Relaxed crystal structures

NaBaNiH3 (P63/mmc), relaxed in r2SCAN:
{"group": "P6_3/mmc", "cell": {"a": 5.894, "c": 5.751}, "sites": [["Na", "2a", 0, 0, 0], ["Ba", "2d", "1/3", "2/3", 0.75], ["Ni", "2c", "1/3", "2/3", 0.25], ["H", "6h", 0.1788, 0.3576, 0.25]]}

NaSr2TcH6 (Fm-3m), relaxed in r2SCAN:
{"group": "Fm-3m", "cell": {"a": 7.835}, "sites": [["Tc", "4a", 0, 0, 0], ["Na", "4b", 0.5, 0.5, 0.5], ["Sr", "8c", 0.25, 0.25, 0.25], ["H", "24e", 0.2282, 0, 0]]}

NaBa2ReH6 (Fm-3m), relaxed in r2SCAN:
{"group": "Fm-3m", "cell": {"a": 8.181}, "sites": [["Re", "4a", 0, 0, 0], ["Na", "4b", 0.5, 0.5, 0.5], ["Ba", "8c", 0.25, 0.25, 0.25], ["H", "24e", 0.2217, 0, 0]]}

Na3RhH4 (I4/mmm), relaxed in PBE0:
{"group": "I4/mmm", "cell": {"a": 5.476, "c": 6.429}, "sites": [["Na", "4d", 0, 0.5, 0.25], ["Na", "2b", 0, 0, 0.5], ["Rh", "2a", 0, 0, 0], ["H", "8h", 0.2159, 0.2159, 0]]}

Na2PdH4 (I4/mmm), relaxed in PBE0:
{"group": "I4/mmm", "cell": {"a": 5.319, "c": 6.541}, "sites": [["Na", "4d", 0, 0.5, 0.25], ["Pd", "2a", 0, 0, 0], ["H", "8h", 0.2179, 0.2179, 0]]}

Na2LiRhH4 (I4/mmm), relaxed in PBE0:
{"group": "I4/mmm", "cell": {"a": 5.163, "c": 6.517}, "sites": [["Na", "4d", 0, 0.5, 0.25], ["Li", "2b", 0, 0, 0.5], ["Rh", "2a", 0, 0, 0], ["H", "8h", 0.2304, 0.2304, 0]]}

Na3RhH4 (I4/mmm), relaxed in r2SCAN:
{"group": "I4/mmm", "cell": {"a": 5.456, "c": 6.396}, "sites": [["Na", "4d", 0, 0.5, 0.25], ["Na", "2b", 0, 0, 0.5], ["Rh", "2a", 0, 0, 0], ["H", "8h", 0.2163, 0.2163, 0]]}
